Relaxed point defects in Ba4GaSbO8 (Cmmm)

Each is one defect in a periodic cell, named by the atoms that it adds and removes. Nearby atoms may have rearranged, and its site needn't be the most stable one. Unless it was free, the lattice is the bulk crystal's, which may come from another functional.

One O vacancy (Ba24Ga6O47Sb6, charge +2), loosely relaxed in r2SCAN:
83
Lattice="0 0 -11.5888 8.7003 -6.5679 -5.7944 -8.7003 -6.5679 -5.7944" pbc="T T T"
Ba -0.001 -11.216 -20.134
O 0 -11.218 -17.382
Ba -5.749 -8.524 -17.385
O -2.915 -8.503 -17.383
Ba 0 -8.473 -17.384
O 2.914 -8.503 -17.383
Ba 5.748 -8.524 -17.382
Ga -2.884 -6.58 -17.384
Ga 2.884 -6.58 -17.382
O -7.305 -6.429 -15.983
O 7.301 -6.434 -15.98
O -4.414 -6.563 -15.908
O -1.419 -6.577 -15.9
O 1.419 -6.578 -15.899
O 4.412 -6.562 -15.906
Ba 0.002 -11.217 -14.631
O -5.886 -8.544 -14.561
O 5.882 -8.545 -14.557
O 0 -8.58 -14.469
Ba -2.916 -8.451 -14.488
Ba 2.917 -8.454 -14.488
Sb -5.831 -6.551 -14.514
Sb 0 -6.574 -14.495
Sb 5.83 -6.552 -14.512
Ba -2.891 -4.685 -14.463
Ba 2.894 -4.683 -14.463
O -5.821 -4.559 -14.5
O 0.002 -4.575 -14.497
O 5.824 -4.559 -14.499
O -7.229 -6.564 -13.089
O -4.419 -6.59 -13.093
O -1.41 -6.584 -13.07
O 1.41 -6.584 -13.07
O 4.417 -6.589 -13.091
O 7.228 -6.565 -13.088
Ba -5.824 -8.474 -11.589
O -2.898 -8.505 -11.589
O 2.896 -8.505 -11.589
Ba 5.823 -8.473 -11.589
Ba 0 -8.406 -11.588
Ga -2.932 -6.58 -11.588
Ga 2.932 -6.579 -11.588
O -2.935 -4.659 -11.589
Ba 0 -4.688 -11.589
O 2.935 -4.659 -11.588
Ba -5.774 -4.648 -11.589
Ba 5.773 -4.649 -11.588
O 0 -2.124 -11.589
Ga 0 -0.298 -11.588
O -7.228 -6.565 -10.089
O -4.418 -6.589 -10.085
O -1.41 -6.583 -10.106
O 1.41 -6.584 -10.107
O 4.418 -6.59 -10.084
O 7.228 -6.564 -10.087
O -0.002 -8.581 -8.708
Ba -2.917 -8.455 -8.689
Ba 2.914 -8.452 -8.688
Sb -5.831 -6.551 -8.664
Sb 0.001 -6.575 -8.682
Sb 5.831 -6.55 -8.663
Ba -2.893 -4.682 -8.714
Ba 2.893 -4.685 -8.712
O -5.822 -4.559 -8.678
O 0.001 -4.576 -8.68
O 5.823 -4.558 -8.677
Ba -0.001 -1.922 -8.655
O -5.883 -8.544 -8.62
O 5.884 -8.544 -8.618
O -4.412 -6.563 -7.271
O -1.419 -6.578 -7.278
O 1.419 -6.578 -7.277
O 4.413 -6.563 -7.269
O -7.302 -6.432 -7.196
O 7.304 -6.429 -7.193
Ba -5.648 -4.614 -5.796
O -2.922 -4.645 -5.793
Ba 0.001 -4.649 -5.794
O 2.923 -4.644 -5.794
Ba 5.648 -4.615 -5.792
O -0.001 -1.934 -5.794
Ga 0 -0.018 -5.794
Ba 0.001 -1.921 -2.932

One O vacancy (Ba24Ga6O47Sb6, charge +1, atomic moments summing to 0.5 μB), relaxed in r2SCAN:
83
Lattice="0 0 -11.5888 8.7003 -6.5679 -5.7944 -8.7003 -6.5679 -5.7944" pbc="T T T"
Ba 0 -11.243 -20.181
O 0.001 -11.209 -17.384
Ba -5.777 -8.505 -17.381
O -2.907 -8.505 -17.384
Ba 0 -8.49 -17.381
O 2.907 -8.505 -17.384
Ba 5.777 -8.505 -17.381
Ga -2.887 -6.577 -17.383
Ga 2.888 -6.577 -17.383
O -4.396 -6.569 -15.901
O -1.415 -6.572 -15.901
O 1.415 -6.573 -15.901
O 4.394 -6.569 -15.9
O -7.245 -6.498 -15.926
O 7.245 -6.495 -15.927
Ba 0 -11.242 -14.588
O -5.839 -8.565 -14.515
O -0.001 -8.576 -14.475
O 5.838 -8.565 -14.517
Ba -2.907 -8.457 -14.488
Ba 2.905 -8.456 -14.487
Sb -5.81 -6.563 -14.494
Sb 0 -6.567 -14.493
Sb 5.81 -6.563 -14.494
Ba -2.897 -4.68 -14.477
Ba 2.897 -4.681 -14.476
O -5.803 -4.561 -14.483
O 0.001 -4.566 -14.495
O 5.804 -4.561 -14.483
O -7.221 -6.57 -13.076
O -4.4 -6.585 -13.078
O -1.413 -6.568 -13.076
O 1.411 -6.568 -13.075
O 4.4 -6.586 -13.077
O 7.221 -6.57 -13.076
Ba -5.813 -8.491 -11.587
O -2.89 -8.505 -11.59
O 2.887 -8.505 -11.59
Ba 5.813 -8.491 -11.586
Ba 0 -8.388 -11.587
Ga -2.92 -6.575 -11.589
Ga 2.92 -6.575 -11.588
Ba 0 -4.653 -11.587
Ba -5.787 -4.644 -11.587
O -2.921 -4.647 -11.589
O 2.922 -4.647 -11.589
Ba 5.787 -4.644 -11.586
O -0.001 -2.017 -11.59
Ga 0 -0.14 -11.588
O -7.221 -6.569 -10.101
O -4.4 -6.586 -10.1
O -1.411 -6.568 -10.102
O 1.413 -6.568 -10.102
O 4.399 -6.586 -10.099
O 7.221 -6.569 -10.101
O -5.841 -8.565 -8.658
O -0.001 -8.576 -8.701
O 5.838 -8.565 -8.659
Ba -2.906 -8.456 -8.692
Ba 2.906 -8.457 -8.692
Sb -5.809 -6.563 -8.684
Sb 0 -6.568 -8.685
Sb 5.809 -6.563 -8.684
Ba -2.896 -4.681 -8.704
Ba 2.898 -4.68 -8.703
O -5.801 -4.561 -8.692
O 0.001 -4.565 -8.68
O 5.803 -4.561 -8.693
Ba -0.001 -1.901 -8.681
O -4.395 -6.569 -7.277
O -1.415 -6.574 -7.276
O 1.415 -6.574 -7.276
O 4.395 -6.569 -7.276
O -7.245 -6.495 -7.25
O 7.244 -6.497 -7.251
Ba -5.691 -4.639 -5.793
O -2.913 -4.641 -5.794
Ba 0.001 -4.644 -5.792
O 2.914 -4.64 -5.795
Ba 5.693 -4.64 -5.792
O -0.001 -1.941 -5.795
Ga 0 -0.014 -5.794
Ba -0.001 -1.902 -2.91

One Ba vacancy (Ba23Ga6O48Sb6, charge -2), loosely relaxed in r2SCAN:
83
Lattice="0 0 -11.5888 8.7003 -6.5679 -5.7944 -8.7003 -6.5679 -5.7944" pbc="T T T"
Ga 0.002 -13.102 -23.113
Ga 0 -13.102 -17.452
Ba 0.001 -8.549 -17.463
Ba -5.784 -8.49 -17.383
O -2.874 -8.505 -17.401
O 2.872 -8.504 -17.401
Ba 5.784 -8.49 -17.383
O 0 -11.211 -17.232
O -7.162 -6.596 -15.948
O -4.371 -6.597 -15.901
O -1.406 -6.58 -15.904
O 1.407 -6.58 -15.904
O 4.372 -6.596 -15.903
O 7.164 -6.595 -15.949
Ba 0.002 -11.276 -14.49
O -5.799 -8.564 -14.486
O 0 -8.587 -14.489
O 5.799 -8.565 -14.489
Ba -2.902 -8.455 -14.488
Ba 2.904 -8.457 -14.489
Sb 0 -6.587 -14.488
Sb -5.822 -6.538 -14.488
Sb 5.822 -6.539 -14.49
Ba -2.903 -4.69 -14.489
Ba 2.904 -4.688 -14.489
O -5.659 -4.564 -14.488
O 0.001 -4.569 -14.487
O 5.662 -4.564 -14.488
O -4.371 -6.597 -13.073
O -1.406 -6.579 -13.072
O 1.407 -6.58 -13.072
O 4.371 -6.596 -13.076
O -7.163 -6.596 -13.028
O 7.162 -6.597 -13.029
O 0 -11.21 -11.745
Ba -5.785 -8.49 -11.589
O -2.873 -8.504 -11.577
O 2.873 -8.504 -11.577
Ba 5.783 -8.49 -11.592
Ga -2.901 -6.562 -11.592
Ga 2.9 -6.561 -11.593
Ba -5.859 -4.651 -11.623
Ba 5.86 -4.652 -11.625
O -2.903 -4.624 -11.605
Ba 0.001 -4.632 -11.597
O 2.905 -4.624 -11.605
O -0.001 -1.916 -11.586
Ba 0 -8.546 -11.512
O -7.181 -6.602 -10.096
O -4.363 -6.57 -10.105
O 4.364 -6.569 -10.107
O 7.183 -6.604 -10.099
O -1.415 -6.512 -10.112
O 1.417 -6.513 -10.113
O -5.757 -8.591 -8.691
O 5.758 -8.592 -8.694
Ba -2.813 -8.498 -8.694
O 0 -8.483 -8.693
Ba 2.813 -8.499 -8.693
Sb -5.774 -6.581 -8.693
Sb 5.774 -6.581 -8.696
Sb 0.001 -6.52 -8.694
Ba -2.906 -4.666 -8.694
Ba 2.906 -4.667 -8.695
O -5.776 -4.566 -8.693
O 5.779 -4.567 -8.694
O 0.001 -4.513 -8.692
Ba 0 -1.773 -8.694
O -7.181 -6.602 -7.288
O -4.363 -6.57 -7.281
O 4.363 -6.569 -7.282
O 7.181 -6.603 -7.291
O -1.414 -6.513 -7.274
O 1.416 -6.512 -7.274
Ga -2.9 -6.562 -5.794
Ga 2.9 -6.561 -5.795
Ba -5.857 -4.651 -5.762
Ba 5.857 -4.651 -5.763
O -2.902 -4.625 -5.783
Ba 0.001 -4.631 -5.786
O 2.905 -4.624 -5.784
O 0 -1.917 -5.802
Ba 0.002 -1.864 -2.899

One Ba vacancy (Ba23Ga6O48Sb6, charge -1, atomic moments summing to 0.8 μB), loosely relaxed in r2SCAN:
83
Lattice="0 0 -11.5888 8.7003 -6.5679 -5.7944 -8.7003 -6.5679 -5.7944" pbc="T T T"
Ba 0 -8.503 -17.457
Ba -5.783 -8.493 -17.383
O -2.878 -8.505 -17.399
O 2.878 -8.506 -17.4
Ba 5.784 -8.493 -17.384
O 0 -11.246 -17.199
O -7.185 -6.57 -15.959
O 7.188 -6.567 -15.957
O -4.383 -6.595 -15.9
O -1.407 -6.586 -15.905
O 1.408 -6.587 -15.906
O 4.385 -6.594 -15.901
Ba 0.001 -11.259 -14.489
O -0.001 -8.594 -14.485
O -5.831 -8.544 -14.486
Ba -2.91 -8.455 -14.49
Ba 2.91 -8.454 -14.491
O 5.83 -8.544 -14.488
Sb 0.001 -6.59 -14.489
Sb -5.839 -6.523 -14.489
Sb 5.839 -6.523 -14.489
Ba -2.897 -4.685 -14.49
Ba 2.898 -4.685 -14.491
O -5.668 -4.557 -14.487
O 0.001 -4.578 -14.486
O 5.669 -4.557 -14.486
O -4.384 -6.595 -13.076
O -1.407 -6.585 -13.071
O 1.408 -6.585 -13.071
O 4.384 -6.595 -13.077
O -7.186 -6.569 -13.019
O 7.185 -6.569 -13.018
O 0.001 -11.245 -11.778
Ba -5.783 -8.493 -11.587
O -2.878 -8.505 -11.581
O 2.878 -8.505 -11.581
Ba 5.783 -8.494 -11.588
Ga -2.905 -6.565 -11.592
Ga 2.905 -6.565 -11.591
Ba -5.803 -4.649 -11.619
O -2.914 -4.629 -11.607
Ba 0.001 -4.636 -11.596
O 2.915 -4.629 -11.606
Ba 5.805 -4.649 -11.619
O -0.001 -1.951 -11.59
Ba 0 -8.5 -11.514
Ga 0.001 -0.029 -11.531
O -7.201 -6.589 -10.101
O -4.371 -6.569 -10.106
O 4.372 -6.568 -10.106
O 7.201 -6.588 -10.102
O -1.417 -6.516 -10.114
O 1.418 -6.517 -10.114
O -5.781 -8.583 -8.69
O 5.78 -8.583 -8.693
Ba -2.821 -8.497 -8.697
O 0.001 -8.482 -8.689
Ba 2.822 -8.498 -8.696
Sb -5.783 -6.578 -8.694
Sb 5.783 -6.578 -8.695
Sb 0 -6.517 -8.695
Ba -2.899 -4.662 -8.696
Ba 2.901 -4.662 -8.696
O -5.792 -4.567 -8.692
O 5.794 -4.567 -8.692
O 0.002 -4.515 -8.691
Ba 0 -1.787 -8.696
O -7.2 -6.588 -7.286
O -4.371 -6.569 -7.282
O 4.372 -6.569 -7.283
O 7.199 -6.589 -7.287
O -1.416 -6.516 -7.273
O 1.417 -6.515 -7.273
Ga 0 -0.03 -5.857
Ga -2.905 -6.565 -5.796
Ga 2.906 -6.566 -5.796
Ba -5.803 -4.648 -5.763
O -2.912 -4.629 -5.784
Ba 0.001 -4.638 -5.784
O 2.915 -4.629 -5.784
Ba 5.805 -4.649 -5.764
O 0 -1.952 -5.801
Ba 0 -1.888 -2.901

One Ga vacancy (Ba24Ga5O48Sb6, charge -3), loosely relaxed in r2SCAN:
83
Lattice="0 0 -11.5888 8.7003 -6.5679 -5.7944 -8.7003 -6.5679 -5.7944" pbc="T T T"
Ba 0.002 -11.299 -20.473
O 0.002 -11.196 -17.383
O -2.885 -8.51 -17.383
Ba 0.001 -8.525 -17.385
O 2.884 -8.511 -17.383
Ba -5.993 -8.448 -17.386
Ba 5.995 -8.449 -17.386
Ga 2.935 -6.57 -17.383
O -4.342 -6.57 -15.877
O -1.408 -6.568 -15.927
O 1.412 -6.569 -15.926
O 4.344 -6.569 -15.877
O -7.121 -6.569 -15.826
O 7.123 -6.569 -15.826
O 0 -8.573 -14.525
Ba -2.893 -8.468 -14.5
Ba 2.898 -8.47 -14.499
Sb -5.769 -6.569 -14.457
Sb 0.001 -6.568 -14.527
Sb 5.771 -6.568 -14.456
Ba -2.893 -4.671 -14.5
Ba 2.897 -4.669 -14.498
O 0.003 -4.564 -14.525
O -5.748 -8.593 -14.448
O 5.75 -8.591 -14.447
O -5.745 -4.546 -14.447
O 5.751 -4.545 -14.448
Ba 0.002 -11.3 -14.29
O -7.194 -6.568 -13.051
O -4.369 -6.57 -13.057
O -1.444 -6.569 -13.137
O 1.446 -6.571 -13.138
O 4.371 -6.568 -13.056
O 7.197 -6.568 -13.052
O 0.003 -10.722 -11.59
Ba -5.82 -8.509 -11.591
O -2.899 -8.49 -11.589
O 2.902 -8.49 -11.588
Ba 5.821 -8.508 -11.593
Ba 0 -8.34 -11.59
Ga -2.917 -6.569 -11.589
Ga 2.919 -6.57 -11.589
Ba 0.002 -4.804 -11.591
Ba -5.818 -4.629 -11.59
O -2.899 -4.649 -11.588
O 2.901 -4.649 -11.587
Ba 5.821 -4.629 -11.592
O -0.004 -2.416 -11.59
O -7.194 -6.569 -10.128
O -4.369 -6.571 -10.122
O 4.371 -6.569 -10.122
O 7.196 -6.569 -10.128
O -1.444 -6.569 -10.04
O 1.446 -6.571 -10.04
Ba 0.003 -1.837 -8.879
O -5.748 -8.594 -8.734
O -0.001 -8.573 -8.655
O 5.749 -8.593 -8.735
Ba -2.895 -8.47 -8.676
Ba 2.895 -8.469 -8.675
Sb -5.769 -6.571 -8.721
Sb 0.001 -6.569 -8.65
Sb 5.771 -6.57 -8.721
Ba -2.895 -4.668 -8.677
Ba 2.896 -4.67 -8.676
O 0.002 -4.565 -8.657
O -5.746 -4.547 -8.734
O 5.751 -4.547 -8.733
O -7.121 -6.57 -7.352
O 7.123 -6.57 -7.353
O -4.342 -6.569 -7.302
O -1.41 -6.568 -7.252
O 1.411 -6.569 -7.251
O 4.344 -6.57 -7.301
Ga -2.932 -6.569 -5.795
Ba -5.997 -4.69 -5.796
Ba 5.997 -4.69 -5.797
O -2.885 -4.627 -5.793
Ba 0.002 -4.612 -5.796
O 2.889 -4.628 -5.793
O 0 -1.941 -5.796
Ga 0.001 0 -5.794
Ba 0.002 -1.838 -2.704

One Sb vacancy (Ba24Ga6O48Sb5, charge -5), loosely relaxed in r2SCAN:
83
Lattice="0 0 -11.5888 8.7003 -6.5679 -5.7944 -8.7003 -6.5679 -5.7944" pbc="T T T"
Ba 0.251 -11.347 -20.285
O 2.9 -10.73 -20.28
O -2.805 -8.569 -17.479
Ba -0.016 -8.509 -17.38
O 2.9 -8.486 -17.369
Ba 5.815 -8.509 -17.38
O -0.096 -11.136 -17.293
Ga 2.9 -6.569 -17.339
Ba -5.8 -8.386 -17.149
O -7.4 -6.569 -16.09
O -4.2 -6.569 -16.089
O -1.363 -6.568 -15.917
O 1.434 -6.569 -15.883
O 4.365 -6.568 -15.882
O 7.162 -6.569 -15.916
Ba 0.019 -11.224 -14.49
O 0.036 -8.574 -14.487
O 5.757 -8.574 -14.486
Ba 2.898 -8.494 -14.489
Ba -3.155 -8.36 -14.49
Sb -0.005 -6.569 -14.489
Sb 5.804 -6.569 -14.488
Ba -3.156 -4.776 -14.489
O 0.039 -4.563 -14.488
Ba 2.899 -4.643 -14.489
O 5.76 -4.564 -14.486
O -1.363 -6.568 -13.06
O 1.433 -6.57 -13.094
O 4.365 -6.568 -13.093
O 7.161 -6.569 -13.059
O -7.401 -6.568 -12.886
O -4.199 -6.569 -12.887
Ba -5.799 -8.383 -11.822
Ba -5.799 -4.753 -11.821
O -0.094 -11.136 -11.685
O -0.095 -2.001 -11.686
Ba -0.015 -8.509 -11.593
O 2.898 -8.486 -11.609
Ba 5.815 -8.51 -11.591
Ga -2.896 -6.569 -11.567
Ga 2.9 -6.569 -11.637
Ga 8.696 -6.568 -11.567
O 2.9 -4.652 -11.609
Ba -0.015 -4.628 -11.592
Ba 5.815 -4.628 -11.591
O -2.804 -8.569 -11.5
O -2.803 -4.568 -11.499
O -7.222 -6.569 -10.079
O -4.379 -6.569 -10.079
O -1.437 -6.569 -10.095
O 1.356 -6.568 -10.14
O 4.444 -6.569 -10.141
O 7.236 -6.568 -10.095
O -5.801 -8.581 -8.691
O -0.025 -8.569 -8.693
O 5.824 -8.568 -8.692
Ba -2.921 -8.481 -8.695
Ba 2.9 -8.339 -8.694
Sb -5.8 -6.569 -8.695
Sb -0.03 -6.569 -8.694
Sb 5.828 -6.569 -8.694
Ba 2.901 -4.799 -8.695
Ba -2.92 -4.657 -8.695
O -5.8 -4.556 -8.693
O -0.024 -4.569 -8.692
O 5.823 -4.568 -8.692
O 2.896 -2.407 -8.691
Ba 0.251 -1.791 -8.697
O -7.221 -6.568 -7.308
O -4.38 -6.568 -7.308
O -1.437 -6.57 -7.293
O 7.236 -6.568 -7.292
O 1.355 -6.569 -7.246
O 4.444 -6.569 -7.246
O -2.803 -4.568 -5.891
Ga -2.897 -6.569 -5.82
Ga 8.696 -6.569 -5.821
O 2.9 -4.652 -5.779
Ba -0.015 -4.628 -5.791
Ba 5.815 -4.627 -5.791
O -0.097 -2.001 -5.704
Ba -5.8 -4.751 -5.559
Ba 0.02 -1.913 -2.901

One Sb vacancy (Ba24Ga6O48Sb5, charge -4, atomic moments summing to 0.9 μB), loosely relaxed in r2SCAN:
83
Lattice="0 0 -11.5888 8.7003 -6.5679 -5.7944 -8.7003 -6.5679 -5.7944" pbc="T T T"
Ba 0.201 -11.347 -20.28
O 2.901 -10.761 -20.285
O -2.819 -8.561 -17.462
Ba -0.01 -8.509 -17.385
O 2.9 -8.491 -17.378
Ba 5.808 -8.508 -17.385
O -0.083 -11.144 -17.304
Ga 2.9 -6.569 -17.342
Ba -5.801 -8.383 -17.19
O -7.393 -6.568 -16.076
O -4.208 -6.567 -16.076
O -1.363 -6.568 -15.914
O 1.437 -6.57 -15.886
O 4.363 -6.568 -15.886
O 7.163 -6.569 -15.913
Ba 0.017 -11.223 -14.486
O 0.034 -8.573 -14.49
O 5.763 -8.573 -14.489
Ba 2.9 -8.496 -14.486
Ba -3.106 -8.358 -14.486
Sb 0.002 -6.569 -14.487
Sb 5.797 -6.569 -14.487
Ba -3.099 -4.779 -14.486
O 0.037 -4.564 -14.489
Ba 2.9 -4.642 -14.486
O 5.766 -4.564 -14.489
O -1.364 -6.568 -13.062
O 1.437 -6.57 -13.09
O 4.362 -6.568 -13.089
O 7.163 -6.569 -13.062
O -7.391 -6.568 -12.898
O -4.209 -6.567 -12.898
Ba -5.801 -8.389 -11.794
Ba -5.801 -4.749 -11.788
O -0.083 -11.144 -11.667
O -0.084 -1.994 -11.667
Ba -0.01 -8.509 -11.595
O 2.9 -8.491 -11.594
Ba 5.808 -8.508 -11.594
Ga -2.895 -6.568 -11.569
Ga 2.899 -6.569 -11.633
Ga 8.695 -6.569 -11.569
Ba -0.009 -4.63 -11.594
O 2.899 -4.647 -11.595
Ba 5.809 -4.628 -11.594
O -2.82 -8.56 -11.511
O -2.818 -4.575 -11.51
O -7.22 -6.569 -10.081
O -4.381 -6.569 -10.082
O -1.433 -6.568 -10.097
O 1.37 -6.569 -10.129
O 4.429 -6.567 -10.128
O 7.231 -6.568 -10.097
O -5.801 -8.578 -8.696
O -0.016 -8.572 -8.697
O 5.812 -8.571 -8.695
Ba -2.918 -8.481 -8.691
Ba 2.9 -8.354 -8.692
Sb -5.8 -6.569 -8.691
Sb -0.025 -6.569 -8.693
Sb 5.823 -6.568 -8.692
Ba 2.899 -4.78 -8.691
Ba -2.916 -4.656 -8.691
O -5.8 -4.559 -8.697
O -0.014 -4.567 -8.695
O 5.815 -4.565 -8.694
O 2.898 -2.376 -8.697
Ba 0.204 -1.791 -8.692
O -7.222 -6.568 -7.306
O -4.379 -6.568 -7.306
O -1.433 -6.569 -7.29
O 1.37 -6.571 -7.259
O 4.428 -6.569 -7.258
O 7.232 -6.569 -7.289
O -2.815 -4.575 -5.874
Ga -2.895 -6.568 -5.818
Ga 8.694 -6.569 -5.818
Ba -0.008 -4.629 -5.796
O 2.899 -4.648 -5.789
Ba 5.808 -4.628 -5.796
O -0.084 -1.993 -5.715
Ba -5.801 -4.754 -5.606
Ba 0.016 -1.914 -2.897

One interstitial O atom (Ba24Ga6O49Sb6, charge -2), loosely relaxed in r2SCAN:
85
Lattice="0 0 -11.5888 8.7003 -6.5679 -5.7944 -8.7003 -6.5679 -5.7944" pbc="T T T"
Ba -0.036 -11.244 -20.27
O -2.705 -8.392 -17.604
Ba -5.763 -8.555 -17.351
Ba -0.037 -8.502 -17.404
O 2.916 -8.525 -17.379
Ba 5.807 -8.525 -17.366
O -0.029 -11.194 -17.327
O -4.419 -6.584 -15.876
O 1.403 -6.594 -15.921
O 4.385 -6.595 -15.893
O 7.202 -6.58 -15.894
O -7.242 -6.524 -15.879
O -1.418 -6.53 -15.919
O -0.054 -8.61 -14.552
Ba -0.009 -11.269 -14.486
O 5.788 -8.6 -14.498
Ba -2.946 -8.529 -14.53
Ba 2.892 -8.484 -14.523
Sb -0.022 -6.606 -14.509
Sb 5.799 -6.589 -14.477
Sb -5.838 -6.547 -14.452
Ba -2.909 -4.712 -14.488
Ba 2.894 -4.712 -14.481
O 0.032 -4.591 -14.494
O 5.792 -4.582 -14.483
O -5.792 -4.538 -14.491
O -6.024 -8.486 -14.262
O 1.38 -6.732 -13.125
O 4.386 -6.628 -13.084
O 7.231 -6.621 -13.092
O -4.406 -6.54 -13.05
O -1.401 -6.541 -13.065
O -7.254 -6.417 -13.032
O 2.7 -4.769 -11.812
O -0.029 -11.223 -11.589
Ba -5.801 -8.493 -11.583
O -2.903 -8.511 -11.584
Ba -0.048 -8.517 -11.61
O 2.92 -8.54 -11.579
Ba 5.806 -8.492 -11.584
Ga -2.904 -6.579 -11.611
Ga 2.868 -6.625 -11.631
Ga 8.687 -6.561 -11.585
Ba 0.031 -4.663 -11.611
Ba -5.81 -4.641 -11.57
O -2.92 -4.643 -11.584
Ba 5.762 -4.606 -11.555
Ga 0.009 -0.035 -11.585
O 0.028 -1.97 -11.533
O -7.205 -6.585 -10.099
O -4.388 -6.571 -10.098
O -1.408 -6.572 -10.125
O 1.412 -6.634 -10.126
O 4.417 -6.574 -10.082
O 7.239 -6.64 -10.085
O 4.349 -3.299 -10.129
O 0.05 -4.556 -8.758
O -5.796 -8.582 -8.688
O -0.038 -8.574 -8.7
O 5.786 -8.625 -8.701
Ba -2.901 -8.452 -8.684
Ba 2.904 -8.452 -8.696
Sb -5.802 -6.574 -8.682
Sb 0.018 -6.56 -8.715
Sb 5.835 -6.616 -8.658
Ba -2.896 -4.679 -8.726
O -5.79 -4.563 -8.701
Ba 2.941 -4.636 -8.734
Ba 0.005 -1.896 -8.689
O 6.024 -4.677 -8.465
O 1.397 -6.626 -7.27
O 4.402 -6.626 -7.256
O -7.233 -6.541 -7.296
O -4.39 -6.535 -7.288
O -1.384 -6.435 -7.331
O 7.251 -6.75 -7.239
Ga 2.9 -6.59 -5.819
Ga -2.875 -6.536 -5.833
Ba -5.809 -4.671 -5.786
O 2.899 -4.658 -5.788
Ba 5.797 -4.674 -5.79
O -2.921 -4.621 -5.786
Ba 0.043 -4.646 -5.816
O 0.026 -1.941 -5.794
Ba 0.033 -1.922 -2.885

One interstitial O atom (Ba24Ga6O49Sb6, charge -1, atomic moments summing to 0.9 μB), loosely relaxed in r2SCAN:
85
Lattice="0 0 -11.5888 8.7003 -6.5679 -5.7944 -8.7003 -6.5679 -5.7944" pbc="T T T"
Ba -0.017 -11.249 -20.281
O -2.729 -8.419 -17.505
Ba -5.861 -8.463 -17.425
Ba -0.018 -8.494 -17.39
O 2.917 -8.52 -17.367
Ba 5.801 -8.518 -17.38
Ga 2.902 -6.591 -17.38
O -0.007 -11.205 -17.348
O -4.415 -6.601 -15.897
O 1.411 -6.582 -15.891
O 4.385 -6.589 -15.885
O 7.203 -6.59 -15.903
O -7.234 -6.542 -15.885
O -1.411 -6.544 -15.897
Ba -2.981 -8.541 -14.598
Ba -0.01 -11.258 -14.484
O -0.017 -8.593 -14.506
O 5.786 -8.599 -14.496
Ba 2.893 -8.471 -14.486
Sb -5.823 -6.554 -14.462
Sb -0.013 -6.591 -14.484
Sb 5.803 -6.594 -14.482
Ba -2.901 -4.707 -14.483
Ba 2.902 -4.698 -14.478
O -5.787 -4.55 -14.5
O 0.013 -4.578 -14.476
O 5.806 -4.586 -14.489
O -5.932 -8.513 -14.316
O -4.387 -6.55 -13.071
O -1.419 -6.585 -13.075
O 1.405 -6.622 -13.077
O 4.395 -6.598 -13.067
O 7.243 -6.629 -13.103
O -7.235 -6.468 -13.047
O 2.773 -4.71 -11.696
O -0.028 -11.215 -11.579
Ba -5.792 -8.496 -11.589
O -2.911 -8.519 -11.588
Ba -0.034 -8.51 -11.605
O 2.917 -8.537 -11.581
Ba 5.817 -8.502 -11.587
Ga -8.683 -6.574 -11.59
Ga -2.904 -6.592 -11.616
Ga 2.911 -6.623 -11.575
O -2.893 -4.652 -11.587
Ba 0.003 -4.664 -11.596
Ba 5.882 -4.66 -11.633
Ba -5.799 -4.637 -11.584
O 0.015 -1.953 -11.564
Ga -0.018 -0.016 -11.592
O 4.177 -3.482 -10.328
O -7.203 -6.575 -10.115
O -4.386 -6.574 -10.107
O -1.405 -6.583 -10.118
O 1.423 -6.62 -10.102
O 4.399 -6.582 -10.092
O 7.228 -6.615 -10.094
O -5.808 -8.571 -8.693
O -0.028 -8.584 -8.69
O 5.79 -8.604 -8.698
Ba -2.901 -8.455 -8.669
Ba 2.902 -8.463 -8.675
Sb -5.803 -6.562 -8.697
Sb 0.01 -6.575 -8.701
Sb 5.817 -6.595 -8.672
Ba -2.895 -4.684 -8.718
O -5.785 -4.556 -8.718
O 0.033 -4.568 -8.733
Ba 0.018 -1.9 -8.689
Ba 2.876 -4.684 -8.628
O 5.955 -4.632 -8.533
O 7.232 -6.683 -7.254
O 1.391 -6.622 -7.252
O 4.394 -6.607 -7.261
O -7.243 -6.519 -7.316
O -4.393 -6.545 -7.291
O -1.398 -6.48 -7.316
Ga -2.879 -6.545 -5.819
Ba -5.808 -4.657 -5.798
Ba 0.024 -4.654 -5.8
O 2.9 -4.659 -5.76
Ba 5.801 -4.66 -5.795
O -2.912 -4.63 -5.782
O 0.025 -1.946 -5.791
Ba 0.014 -1.906 -2.894
